Relaxed structures from a DFT study of these cases:
- MoCl5 adsorbed on a full inhibitor layer of ethanol (bound by EtOH → C2H5O* + ½ H2; 5.7 per nm²) on bare Ru(0001)
- the reaction MoCl5 → MoCl5* (between the inhibitors) at a full inhibitor layer of ethanol (bound by EtOH → C2H5O* + ½ H2; 5.7 per nm²) on bare Ru(0001)
- the reaction [C2H5O]* + MoCl5 → Cl* + [C2H5O]MoCl4 at a full inhibitor layer of ethanol (bound by EtOH → C2H5O* + ½ H2; 5.7 per nm²) on bare Ru(0001)
- MoCl5 adsorbed on a full inhibitor layer of ethanol (bound by EtOH → C2H5O* + ½ H2; 5.7 per nm²), less one molecule per cell, on bare Ru(0001)
- the reaction MoCl5 → MoCl4* + Cl* at a full inhibitor layer of ethanol (bound by EtOH → C2H5O* + ½ H2; 5.7 per nm²), less one molecule per cell, on bare Ru(0001)

They can include metastable forms and reference structures, such as a clean host or a free molecule. Learned potentials proposed many of the starting structures, and made any amorphous part.

A slab (C18Cl5H45MoO9Ru100, net moment 1.9 μB), relaxed in r2SCAN+rVV10 with the first 50 atoms held:
178
Lattice="13.485 0 0 -6.7425 11.6784 0 0 0 27.5" pbc="T T F"
Ru 0 1.557 6
Ru 2.697 1.557 6
Ru 5.394 1.557 6
Ru 8.091 1.557 6
Ru 10.788 1.557 6
Ru -1.349 3.893 6
Ru 1.348 3.893 6
Ru 4.045 3.893 6
Ru 6.742 3.893 6
Ru 9.439 3.893 6
Ru -2.697 6.229 6
Ru 0 6.229 6
Ru 2.697 6.229 6
Ru 5.394 6.229 6
Ru 8.091 6.229 6
Ru -4.046 8.564 6
Ru -1.349 8.564 6
Ru 1.348 8.564 6
Ru 4.045 8.564 6
Ru 6.742 8.564 6
Ru -5.394 10.9 6
Ru -2.697 10.9 6
Ru 0 10.9 6
Ru 2.697 10.9 6
Ru 5.394 10.9 6
Ru 1.348 0.779 8.126
Ru 4.045 0.779 8.126
Ru 6.742 0.779 8.126
Ru 9.439 0.779 8.126
Ru 12.136 0.779 8.126
Ru 0 3.114 8.126
Ru 2.697 3.114 8.126
Ru 5.394 3.114 8.126
Ru 8.091 3.114 8.126
Ru 10.788 3.114 8.126
Ru -1.349 5.45 8.126
Ru 1.348 5.45 8.126
Ru 4.045 5.45 8.126
Ru 6.742 5.45 8.126
Ru 9.439 5.45 8.126
Ru -2.697 7.786 8.126
Ru 0 7.786 8.126
Ru 2.697 7.786 8.126
Ru 5.394 7.786 8.126
Ru 8.091 7.786 8.126
Ru -4.046 10.121 8.126
Ru -1.349 10.121 8.126
Ru 1.348 10.121 8.126
Ru 4.045 10.121 8.126
Ru 6.742 10.121 8.126
Ru 0.016 1.548 10.245
Ru 2.68 1.547 10.245
Ru -1.35 3.906 10.246
Ru 4.054 3.904 10.244
Ru 9.439 3.888 10.249
Ru 0.006 6.226 10.224
Ru 8.105 6.238 10.245
Ru -4.051 8.55 10.239
Ru -1.334 8.566 10.246
Ru 6.743 8.56 10.224
Ru -0.008 10.898 10.245
Ru 2.71 10.891 10.241
Ru 10.778 1.55 10.251
Ru 5.4 1.555 10.253
Ru 8.091 1.569 10.256
Ru 1.354 3.898 10.273
Ru 6.743 3.877 10.254
Ru -2.69 6.216 10.268
Ru 2.702 6.217 10.272
Ru 5.389 6.22 10.274
Ru 1.345 8.564 10.267
Ru 4.052 8.57 10.266
Ru -5.399 10.916 10.279
Ru -2.691 10.907 10.251
Ru 5.39 10.895 10.281
Ru 4.048 0.824 12.302
Ru 6.779 0.753 12.306
Ru 9.394 0.762 12.308
Ru 12.121 0.816 12.296
Ru -0.034 3.093 12.287
Ru 2.749 3.117 12.295
Ru 5.352 3.095 12.313
Ru 10.838 3.088 12.302
Ru 8.107 3.159 12.325
Ru 6.77 5.413 12.299
Ru 9.424 5.423 12.299
Ru -1.326 5.474 12.314
Ru 1.348 5.452 12.323
Ru 4.041 5.468 12.304
Ru -2.726 7.817 12.284
Ru 0.014 7.76 12.306
Ru 2.731 7.773 12.31
Ru 5.414 7.767 12.304
Ru 8.05 7.798 12.301
Ru -3.997 10.105 12.284
Ru -1.388 10.079 12.317
Ru 6.74 10.079 12.299
Ru 1.305 10.15 12.286
Ru 1.342 0.756 12.384
Ru 4.011 10.106 12.375
O -1.342 2.385 13.838
O 0.023 6.262 13.81
O 6.719 8.505 13.836
O -2.706 9.299 13.827
O 1.325 11.672 13.848
O 4.02 2.377 13.861
O 8.229 4.641 13.891
O 1.363 0.854 14.342
H 3.164 7.971 14.369
O 3.887 9.933 14.361
H 1.952 9.253 14.67
C 3.006 8.992 14.877
H -5.28 10.564 14.928
H 6.582 11.251 14.908
H 4.143 4.737 15.046
H -3.152 5.977 15.024
H 6.634 6.236 15.174
C -5.851 11.479 15.154
H 6.349 1.398 15.288
C -1.362 2.516 15.266
C 3.87 2.62 15.272
C 8.673 4.638 15.261
H 2.119 5.523 15.306
C 0.143 6.33 15.251
H 5.021 6.935 15.286
C 6.611 8.381 15.266
C -2.697 9.321 15.265
H -3.217 11.395 15.317
C 1.212 11.664 15.278
H 10.136 1.745 15.439
H 9.331 3.772 15.392
H 5.622 3.853 15.444
H 0.838 4.306 15.447
H 8.8 6.783 15.365
H -1.481 11.07 15.413
H 7.944 2.123 15.489
H 2.798 2.631 15.485
H -1.615 3.557 15.501
H 0.456 7.348 15.502
H 11.392 0.519 15.626
H -0.346 2.317 15.613
C 4.548 3.913 15.644
C 9.405 5.908 15.605
C 6.05 7.033 15.637
H -1.911 8.642 15.605
H -3.657 8.928 15.609
H 5.961 9.192 15.604
H 0.605 10.797 15.558
C 1.138 5.315 15.742
H -0.854 6.163 15.667
H 7.608 8.529 15.691
C -2.464 10.727 15.74
H 2.217 11.521 15.681
C 7.327 1.266 15.758
H 4.312 1.775 15.806
C 11.127 1.554 15.858
H 7.793 4.497 15.897
C 3.176 8.789 16.373
C 1.025 0.128 16.631
H 4.199 8.527 16.632
H 4.39 4.144 16.7
H 9.655 5.941 16.667
H 6.068 6.898 16.721
H 2.511 8.006 16.742
H 7.2 1.247 16.843
H 1.216 5.363 16.831
H -2.506 10.763 16.83
H 2.05 0.406 16.876
H 0.369 0.945 16.93
H 11.078 1.677 16.943
H 2.917 9.711 16.897
H -5.979 10.93 17.229
Cl -0.136 9.082 17.714
Cl -1.539 5.281 18.209
Cl -3.178 8.12 18.426
Mo -0.973 7.36 18.979
Cl 1.251 6.602 19.277
Cl -1.277 7.747 21.153

A slab (C18Cl5H45MoO9Ru100, net moment 0.7 μB), relaxed in r2SCAN+rVV10 with the first 50 atoms held:
178
Lattice="13.485 0 0 -6.7425 11.6784 0 0 0 27.5" pbc="T T F"
Ru 0 1.557 6
Ru 2.697 1.557 6
Ru 5.394 1.557 6
Ru 8.091 1.557 6
Ru 10.788 1.557 6
Ru -1.349 3.893 6
Ru 1.348 3.893 6
Ru 4.045 3.893 6
Ru 6.742 3.893 6
Ru 9.439 3.893 6
Ru -2.697 6.229 6
Ru 0 6.229 6
Ru 2.697 6.229 6
Ru 5.394 6.229 6
Ru 8.091 6.229 6
Ru -4.046 8.564 6
Ru -1.349 8.564 6
Ru 1.348 8.564 6
Ru 4.045 8.564 6
Ru 6.742 8.564 6
Ru -5.394 10.9 6
Ru -2.697 10.9 6
Ru 0 10.9 6
Ru 2.697 10.9 6
Ru 5.394 10.9 6
Ru 1.348 0.779 8.126
Ru 4.045 0.779 8.126
Ru 6.742 0.779 8.126
Ru 9.439 0.779 8.126
Ru 12.136 0.779 8.126
Ru 0 3.114 8.126
Ru 2.697 3.114 8.126
Ru 5.394 3.114 8.126
Ru 8.091 3.114 8.126
Ru 10.788 3.114 8.126
Ru -1.349 5.45 8.126
Ru 1.348 5.45 8.126
Ru 4.045 5.45 8.126
Ru 6.742 5.45 8.126
Ru 9.439 5.45 8.126
Ru -2.697 7.786 8.126
Ru 0 7.786 8.126
Ru 2.697 7.786 8.126
Ru 5.394 7.786 8.126
Ru 8.091 7.786 8.126
Ru -4.046 10.121 8.126
Ru -1.349 10.121 8.126
Ru 1.348 10.121 8.126
Ru 4.045 10.121 8.126
Ru 6.742 10.121 8.126
Ru 10.793 1.544 10.229
Ru -1.352 3.87 10.222
Ru 4.049 3.872 10.186
Ru 6.752 3.879 10.236
Ru 2.697 6.237 10.248
Ru 5.4 6.229 10.231
Ru 8.086 6.235 10.233
Ru -4.041 8.536 10.237
Ru 6.741 8.559 10.25
Ru -2.698 10.913 10.241
Ru 0.005 10.889 10.238
Ru 2.696 10.889 10.233
Ru 0.01 1.518 10.282
Ru 2.698 1.546 10.251
Ru 5.393 1.545 10.307
Ru 8.081 1.559 10.262
Ru 1.357 3.888 10.251
Ru 9.433 3.879 10.258
Ru -2.692 6.243 10.266
Ru 0.006 6.246 10.262
Ru 4.047 8.534 10.286
Ru -1.343 8.556 10.254
Ru 1.357 8.551 10.265
Ru -5.396 10.925 10.272
Ru 5.39 10.909 10.263
Ru 4.028 5.421 12.247
Ru 6.785 0.712 12.332
Ru 9.518 0.778 12.253
Ru -0.041 3.141 12.281
Ru 2.714 3.127 12.256
Ru 8.141 3.129 12.342
Ru 10.836 3.138 12.263
Ru 5.43 3.159 12.294
Ru -1.325 5.384 12.262
Ru 1.363 5.413 12.313
Ru 6.749 5.407 12.271
Ru 9.417 5.457 12.278
Ru -0.065 7.796 12.314
Ru 8.145 7.768 12.274
Ru -4.063 10.089 12.267
Ru 4.026 10.094 12.261
Ru 6.768 10.082 12.264
Ru -1.404 10.182 12.265
Ru 1.318 10.171 12.304
Ru 2.693 7.817 12.405
Ru 5.437 7.782 12.394
Ru 4.078 0.746 12.457
Ru 1.28 0.76 12.451
Ru -2.652 7.762 12.479
Ru 12.159 0.697 12.552
O 2.7 1.729 13.784
O -1.445 3.816 13.863
O 9.323 7.116 13.899
O 10.595 0.818 14.027
O -1.219 7.857 14.077
O -2.106 11.176 14.071
O 0.8 11.194 14.051
O 0.061 0.548 14.184
O 8.502 3.389 14.259
H -3.33 9.527 14.329
Cl 5.775 4.59 14.373
H 7.387 10.232 14.401
Mo 3.997 6.389 14.511
H -4.099 11.11 14.62
Cl 1.873 5.117 14.66
H -0.523 6 14.676
Cl 2.573 8.252 14.747
Cl 5.822 7.928 14.759
C -3.174 10.54 14.758
H 4.069 10.575 14.815
H 5.74 10.62 14.895
C 6.755 11.001 14.911
H 6.951 2.235 14.994
H -0.53 9.937 15.022
H 2.514 11.331 15.01
C 3.581 11.534 15.047
C -1.157 6.805 15.053
H 8.558 1.572 15.183
C 2.561 1.897 15.212
C 7.99 2.503 15.229
H 10.892 2.76 15.184
C -1.9 3.601 15.214
H -2.162 6.398 15.177
C 0.359 10.526 15.234
C 9.131 7.5 15.271
H 8.43 8.341 15.295
H 1.777 2.639 15.358
H 4.68 1.731 15.476
H -2.467 4.486 15.508
H 1.14 9.818 15.509
H 2.204 0.955 15.61
H 4.046 3.374 15.717
H 7.656 6.002 15.685
H -3.396 7.851 15.661
H -0.218 2.441 15.827
C 3.847 2.318 15.866
H 9.306 5.509 16.045
C 8.61 6.346 16.078
H 6.162 0.547 16.203
C -0.76 3.327 16.159
H -0.066 4.165 16.222
C -2.888 10.389 16.241
H 0.395 7.691 16.261
C 10.726 0.363 16.412
H 11.723 0.791 16.39
C -0.609 7.283 16.378
H -1.969 9.832 16.393
C -6.29 11.094 16.364
C 0.158 11.455 16.41
H -5.214 11.132 16.493
C 8.059 3.102 16.622
H 7.837 0.253 16.698
H 7.418 3.98 16.707
H -3.695 9.847 16.732
H -2.783 11.367 16.712
H 0.028 0.295 16.845
H 10.038 1.137 16.757
H -1.251 8.035 16.84
H 3.773 2.153 16.944
H 9.081 3.391 16.876
Cl 4.137 5.93 16.867
H 6.827 10.208 16.89
H -0.546 6.433 17.061
H 8.468 6.648 17.119
H 3.967 11.222 17.135
H -1.161 3.135 17.158
H -0.184 10.868 17.266
H 7.721 2.369 17.358

A slab (C18H45O9Ru100), relaxed in r2SCAN+rVV10 with the first 50 atoms held:
172
Lattice="13.485 0 0 -6.7425 11.6784 0 0 0 25" pbc="T T F"
Ru 0 1.557 6
Ru 2.697 1.557 6
Ru 5.394 1.557 6
Ru 8.091 1.557 6
Ru 10.788 1.557 6
Ru -1.349 3.893 6
Ru 1.348 3.893 6
Ru 4.045 3.893 6
Ru 6.742 3.893 6
Ru 9.439 3.893 6
Ru -2.697 6.229 6
Ru 0 6.229 6
Ru 2.697 6.229 6
Ru 5.394 6.229 6
Ru 8.091 6.229 6
Ru -4.046 8.564 6
Ru -1.349 8.564 6
Ru 1.348 8.564 6
Ru 4.045 8.564 6
Ru 6.742 8.564 6
Ru -5.394 10.9 6
Ru -2.697 10.9 6
Ru 0 10.9 6
Ru 2.697 10.9 6
Ru 5.394 10.9 6
Ru 1.348 0.779 8.126
Ru 4.045 0.779 8.126
Ru 6.742 0.779 8.126
Ru 9.439 0.779 8.126
Ru 12.136 0.779 8.126
Ru 0 3.114 8.126
Ru 2.697 3.114 8.126
Ru 5.394 3.114 8.126
Ru 8.091 3.114 8.126
Ru 10.788 3.114 8.126
Ru -1.349 5.45 8.126
Ru 1.348 5.45 8.126
Ru 4.045 5.45 8.126
Ru 6.742 5.45 8.126
Ru 9.439 5.45 8.126
Ru -2.697 7.786 8.126
Ru 0 7.786 8.126
Ru 2.697 7.786 8.126
Ru 5.394 7.786 8.126
Ru 8.091 7.786 8.126
Ru -4.046 10.121 8.126
Ru -1.349 10.121 8.126
Ru 1.348 10.121 8.126
Ru 4.045 10.121 8.126
Ru 6.742 10.121 8.126
Ru 0.018 1.56 10.247
Ru 10.799 1.573 10.24
Ru -1.341 3.885 10.25
Ru 6.739 3.898 10.238
Ru 0 6.228 10.23
Ru -4.054 8.544 10.236
Ru 6.744 8.554 10.22
Ru -2.686 10.917 10.239
Ru 2.685 10.887 10.242
Ru 5.408 10.897 10.235
Ru 2.687 1.555 10.254
Ru 5.404 1.553 10.263
Ru 8.077 1.559 10.284
Ru 1.352 3.895 10.258
Ru 4.042 3.888 10.259
Ru 9.433 3.889 10.257
Ru -2.707 6.218 10.254
Ru 2.695 6.23 10.263
Ru 5.398 6.244 10.263
Ru 8.094 6.231 10.26
Ru 4.058 8.548 10.268
Ru -1.334 8.562 10.252
Ru 1.361 8.564 10.285
Ru -5.398 10.924 10.255
Ru 0.013 10.911 10.264
Ru 4.009 0.802 12.302
Ru 9.512 0.787 12.283
Ru 12.105 0.792 12.279
Ru 0.013 3.078 12.285
Ru 2.699 3.128 12.289
Ru 5.405 3.108 12.31
Ru 8.034 3.141 12.312
Ru 10.787 3.178 12.317
Ru 1.349 5.438 12.33
Ru 4.056 5.398 12.275
Ru 6.751 5.442 12.29
Ru 9.447 5.406 12.331
Ru -1.302 5.467 12.284
Ru 0.025 7.745 12.308
Ru -2.725 7.838 12.291
Ru 2.774 7.801 12.335
Ru 8.062 7.768 12.303
Ru -4.002 10.102 12.261
Ru -1.376 10.105 12.283
Ru 6.763 10.074 12.265
Ru 1.324 10.151 12.315
Ru 4.05 10.194 12.281
Ru 1.358 0.752 12.376
Ru 6.761 0.742 12.48
Ru 5.356 7.786 12.496
O -0.058 6.195 13.849
O 6.675 2.414 13.886
O 6.846 8.67 13.858
O -2.786 9.311 13.869
O 4.204 11.668 13.885
O 10.479 4.475 13.972
O 0.497 11.01 14.028
O 3.995 7.808 14.119
O 1.358 0.551 14.371
H 3.411 0.833 14.567
H 2.376 3.085 14.747
H 3.333 5.974 14.827
H 5.066 6.271 14.968
H 2.604 9.654 15.038
H 5.876 11.447 15.049
H 8.68 0.388 15.072
C 2.444 0.955 15.136
H 9.117 3.38 15.066
H 8.552 5.825 15.096
C 4.084 6.743 15.068
H 11.869 2.103 15.221
H 4.943 4.004 15.212
C 9.874 4.164 15.216
C -0.442 5.984 15.209
C 6.747 9.023 15.242
C 1.193 11.275 15.236
C 4.815 11.671 15.181
C 6.422 2.456 15.287
H -0.916 4.998 15.272
C -3.008 9.3 15.276
H 6.604 4.589 15.391
H 5.69 9.209 15.438
H 7.296 9.964 15.37
H 5.689 1.671 15.517
H -1.198 6.741 15.455
H -3.965 9.793 15.477
C 2.332 2.393 15.604
H -3.09 8.256 15.598
H -1.779 11.018 15.641
C 5.902 3.81 15.698
C 1.857 10.019 15.747
H 7.353 2.22 15.812
C 9.256 5.397 15.814
H -0.939 9.476 15.803
H 4.348 10.88 15.776
C 11.417 1.332 15.851
H 10.645 3.763 15.88
H 1.466 5.285 15.894
H 1.116 9.229 15.883
H 2.535 0.29 16.013
H 10.369 1.582 16.02
H -3.461 6.146 16.022
H 1.246 7.04 15.964
H 6.766 7.01 16.025
H 8.346 7.797 15.979
C -1.879 9.992 15.998
H 0.465 11.637 15.97
H 1.37 2.548 16.101
C 0.753 6.082 16.115
C 7.288 7.959 16.158
H 3.139 2.653 16.295
C 3.9 7.237 16.49
H 2.962 7.773 16.611
H 8.728 5.169 16.744
H 2.338 10.209 16.711
H 11.934 1.322 16.815
H 5.774 3.858 16.784
H 4.71 7.903 16.787
H -2.065 10.005 17.075
H 0.453 6.001 17.163
H 3.895 6.382 17.173
H 7.16 8.278 17.196

A slab (C16ClH40O8Ru100), relaxed in r2SCAN+rVV10 with the first 50 atoms held:
165
Lattice="13.485 0 0 -6.7425 11.6784 0 0 0 27.5" pbc="T T F"
Ru 0 1.557 6
Ru 2.697 1.557 6
Ru 5.394 1.557 6
Ru 8.091 1.557 6
Ru 10.788 1.557 6
Ru -1.349 3.893 6
Ru 1.348 3.893 6
Ru 4.045 3.893 6
Ru 6.742 3.893 6
Ru 9.439 3.893 6
Ru -2.697 6.229 6
Ru 0 6.229 6
Ru 2.697 6.229 6
Ru 5.394 6.229 6
Ru 8.091 6.229 6
Ru -4.046 8.564 6
Ru -1.349 8.564 6
Ru 1.348 8.564 6
Ru 4.045 8.564 6
Ru 6.742 8.564 6
Ru -5.394 10.9 6
Ru -2.697 10.9 6
Ru 0 10.9 6
Ru 2.697 10.9 6
Ru 5.394 10.9 6
Ru 1.348 0.779 8.126
Ru 4.045 0.779 8.126
Ru 6.742 0.779 8.126
Ru 9.439 0.779 8.126
Ru 12.136 0.779 8.126
Ru 0 3.114 8.126
Ru 2.697 3.114 8.126
Ru 5.394 3.114 8.126
Ru 8.091 3.114 8.126
Ru 10.788 3.114 8.126
Ru -1.349 5.45 8.126
Ru 1.348 5.45 8.126
Ru 4.045 5.45 8.126
Ru 6.742 5.45 8.126
Ru 9.439 5.45 8.126
Ru -2.697 7.786 8.126
Ru 0 7.786 8.126
Ru 2.697 7.786 8.126
Ru 5.394 7.786 8.126
Ru 8.091 7.786 8.126
Ru -4.046 10.121 8.126
Ru -1.349 10.121 8.126
Ru 1.348 10.121 8.126
Ru 4.045 10.121 8.126
Ru 6.742 10.121 8.126
Ru 2.695 1.56 10.233
Ru 10.801 1.563 10.225
Ru 6.74 3.896 10.234
Ru 0.001 6.225 10.225
Ru -4.054 8.551 10.226
Ru -1.336 8.558 10.247
Ru 6.742 8.571 10.219
Ru -2.688 10.913 10.241
Ru 0.012 1.546 10.257
Ru 5.404 1.552 10.25
Ru 8.075 1.551 10.276
Ru -1.353 3.905 10.266
Ru 1.361 3.904 10.259
Ru 4.04 3.904 10.254
Ru 9.444 3.9 10.281
Ru -2.699 6.213 10.279
Ru 2.703 6.226 10.26
Ru 5.383 6.228 10.261
Ru 8.109 6.224 10.258
Ru 1.356 8.575 10.272
Ru 4.049 8.565 10.263
Ru -5.405 10.913 10.268
Ru 0.006 10.904 10.274
Ru 2.687 10.893 10.262
Ru 5.398 10.896 10.261
Ru 1.364 0.789 12.32
Ru 4.009 0.794 12.295
Ru 9.518 0.803 12.274
Ru 12.156 0.791 12.301
Ru 0.018 3.114 12.268
Ru 2.707 3.117 12.315
Ru 5.436 3.118 12.282
Ru 8.049 3.136 12.302
Ru 10.816 3.096 12.309
Ru -1.305 5.461 12.316
Ru 1.348 5.462 12.319
Ru 4.052 5.458 12.294
Ru 6.724 5.453 12.279
Ru 0.025 7.747 12.308
Ru -2.723 7.846 12.276
Ru 2.73 7.781 12.295
Ru 5.396 7.776 12.313
Ru 8.047 7.797 12.284
Ru -4.011 10.087 12.277
Ru -1.388 10.09 12.274
Ru 6.744 10.125 12.309
Ru 1.311 10.166 12.332
Ru 9.434 5.44 12.366
Ru 4.016 10.109 12.359
Ru 6.78 0.753 12.487
O 10.905 1.563 13.815
O 6.733 8.593 13.798
O 6.62 2.399 13.871
O 0.05 6.211 13.864
O -2.858 9.236 13.887
O 0.768 11.23 14.106
Cl 2.738 1.606 14.284
O 9.204 5.52 14.348
O 4.056 10.233 14.337
H -0.646 9.811 14.644
H 2.377 9.171 14.884
H 10.853 4.471 15.028
H -2.451 6.22 14.973
H 3.901 8.283 14.993
C -0.241 10.766 15.009
H -1.063 11.49 15.005
C 11.036 1.548 15.242
H 5.499 4.437 15.219
C 10.313 5.42 15.201
C 6.713 8.657 15.229
C 3.444 9.278 15.153
C 6.303 2.451 15.264
H 2.123 5.19 15.263
C 0.163 6.072 15.285
H -3.916 8.17 15.275
C -3.147 8.953 15.251
H 5.32 1.985 15.403
H 2.123 6.952 15.423
H 11.419 0.562 15.517
H 9 1.013 15.516
H 11.769 2.317 15.513
H 9.287 2.765 15.502
H 7.251 4.362 15.48
H 7.297 6.612 15.47
H 5.542 6.871 15.484
H 7.668 9.076 15.547
H 5.925 9.362 15.493
H -4.446 10.654 15.472
H -0.35 5.145 15.566
C 6.298 3.886 15.724
C 1.607 6.038 15.722
H -0.371 6.913 15.744
H -2.241 8.534 15.709
C 9.68 1.803 15.844
H 7.051 1.86 15.798
C 6.502 7.282 15.807
C -3.6 10.193 15.987
H -2.806 10.937 16.045
C 0.274 10.577 16.419
H 0.986 9.756 16.474
C 3.565 9.672 16.617
C 9.884 5.513 16.655
H 6.135 3.944 16.804
H 1.665 5.941 16.81
H 3.115 10.652 16.781
H 0.757 11.481 16.794
H 9.728 1.809 16.937
H 9.187 4.712 16.909
H 9.39 6.467 16.854
H 6.514 7.323 16.9
H 4.608 9.721 16.932
H -3.907 9.934 17.004
H -0.568 10.343 17.076
H -2.731 5.432 17.313
H 3.055 8.945 17.255

A slab (C16Cl5H40MoO8Ru100, net moment 0.7 μB), relaxed in r2SCAN+rVV10 with the first 50 atoms held:
170
Lattice="13.485 0 0 -6.7425 11.6784 0 0 0 27.5" pbc="T T F"
Ru 0 1.557 6
Ru 2.697 1.557 6
Ru 5.394 1.557 6
Ru 8.091 1.557 6
Ru 10.788 1.557 6
Ru -1.349 3.893 6
Ru 1.348 3.893 6
Ru 4.045 3.893 6
Ru 6.742 3.893 6
Ru 9.439 3.893 6
Ru -2.697 6.229 6
Ru 0 6.229 6
Ru 2.697 6.229 6
Ru 5.394 6.229 6
Ru 8.091 6.229 6
Ru -4.046 8.564 6
Ru -1.349 8.564 6
Ru 1.348 8.564 6
Ru 4.045 8.564 6
Ru 6.742 8.564 6
Ru -5.394 10.9 6
Ru -2.697 10.9 6
Ru 0 10.9 6
Ru 2.697 10.9 6
Ru 5.394 10.9 6
Ru 1.348 0.779 8.126
Ru 4.045 0.779 8.126
Ru 6.742 0.779 8.126
Ru 9.439 0.779 8.126
Ru 12.136 0.779 8.126
Ru 0 3.114 8.126
Ru 2.697 3.114 8.126
Ru 5.394 3.114 8.126
Ru 8.091 3.114 8.126
Ru 10.788 3.114 8.126
Ru -1.349 5.45 8.126
Ru 1.348 5.45 8.126
Ru 4.045 5.45 8.126
Ru 6.742 5.45 8.126
Ru 9.439 5.45 8.126
Ru -2.697 7.786 8.126
Ru 0 7.786 8.126
Ru 2.697 7.786 8.126
Ru 5.394 7.786 8.126
Ru 8.091 7.786 8.126
Ru -4.046 10.121 8.126
Ru -1.349 10.121 8.126
Ru 1.348 10.121 8.126
Ru 4.045 10.121 8.126
Ru 6.742 10.121 8.126
Ru 2.678 1.543 10.248
Ru 5.403 1.563 10.23
Ru 10.803 1.57 10.237
Ru 4.057 3.903 10.246
Ru 6.751 3.892 10.249
Ru 9.451 3.877 10.238
Ru 2.706 6.219 10.238
Ru 8.066 6.244 10.188
Ru -5.389 10.913 10.235
Ru -2.698 10.906 10.247
Ru -0.009 10.908 10.235
Ru 2.699 10.882 10.236
Ru 5.404 10.896 10.239
Ru 0.014 1.571 10.265
Ru 8.094 1.559 10.272
Ru -1.346 3.897 10.303
Ru 1.336 3.896 10.291
Ru -2.682 6.245 10.256
Ru 0.005 6.237 10.268
Ru 5.399 6.236 10.273
Ru 4.061 8.55 10.255
Ru 6.736 8.548 10.265
Ru -4.039 8.561 10.26
Ru -1.339 8.556 10.257
Ru 1.351 8.561 10.279
Ru 9.427 5.442 12.215
Ru 6.769 0.719 12.315
Ru 12.109 0.724 12.273
Ru 4.091 0.825 12.281
Ru 9.488 0.756 12.257
Ru 0.039 3.066 12.331
Ru 2.748 3.13 12.282
Ru 5.371 3.086 12.298
Ru 8.059 3.133 12.303
Ru 4.058 5.438 12.281
Ru 6.754 5.406 12.305
Ru 1.393 5.492 12.306
Ru -2.707 7.836 12.349
Ru 2.699 7.756 12.284
Ru 8.141 7.763 12.298
Ru -1.353 10.134 12.265
Ru 6.738 10.104 12.265
Ru -4.098 10.203 12.294
Ru 1.328 10.206 12.318
Ru 4.045 10.162 12.271
Ru 10.793 3.103 12.406
Ru -1.33 5.418 12.411
Ru 0.062 7.794 12.418
Ru 5.394 7.783 12.375
Ru 1.347 0.78 12.503
O -1.282 8.712 13.797
O 4.214 2.241 13.888
O 1.492 7.038 13.88
O 4.175 11.41 13.945
O 0.584 11.377 14.049
O 0.482 1.961 14.052
O -4.751 11.174 14.081
O 5.29 7.931 14.335
H 7.153 9.804 14.357
Cl 7.684 4.251 14.459
Mo 10.122 4.979 14.521
Cl -4.174 7.417 14.473
Cl 10.757 2.711 14.764
H 1.898 3.253 14.817
Cl -1.059 5.544 14.795
C -5.874 10.712 14.836
H 9.048 0.479 14.909
H -6.622 11.507 14.855
C 7.98 0.403 15.116
H 7.602 1.431 15.139
C 1.32 2.377 15.135
H 5.382 6.017 15.095
H 4.988 9.92 15.115
H -1.75 10.974 15.13
H 5.637 1.521 15.172
C 4.631 1.947 15.227
H 3.303 5.699 15.233
H 6.875 6.932 15.215
C -1.22 8.914 15.22
C 4.229 10.702 15.197
H 2.027 1.566 15.326
C 5.784 7.023 15.289
C 1.747 7.173 15.284
H -3.126 9.881 15.275
H 3.271 10.18 15.312
H 2.39 8.05 15.422
H -0.178 9.131 15.46
H 3.964 1.171 15.616
C -2.108 10.06 15.605
H 5.211 3.969 15.665
H 1.705 5.082 15.699
H -1.523 7.981 15.702
C 2.396 5.918 15.801
H 0.796 7.342 15.791
C 4.614 3.17 16.108
H 12.16 0.482 16.241
H -0.262 3.408 16.194
H 3.6 3.535 16.267
H -4.94 9.409 16.32
C -5.496 10.344 16.259
C 0.525 2.68 16.385
C 4.498 11.595 16.385
H 1.386 10.394 16.469
C 0.994 11.414 16.452
H 10.441 0.631 16.57
C 5.409 7.481 16.685
H -2.108 10.19 16.691
H -4.892 11.146 16.689
H -0.07 11.381 16.688
H 0.072 1.777 16.795
H 4.333 7.64 16.769
Cl 9.699 5.251 16.863
H 2.663 6.024 16.855
H 5.912 8.417 16.931
H 7.082 10.247 16.857
H 5.049 2.926 17.081
H 1.197 3.086 17.147
H 8.239 0.304 17.237
H 4.611 10.968 17.274
H 5.714 6.731 17.42
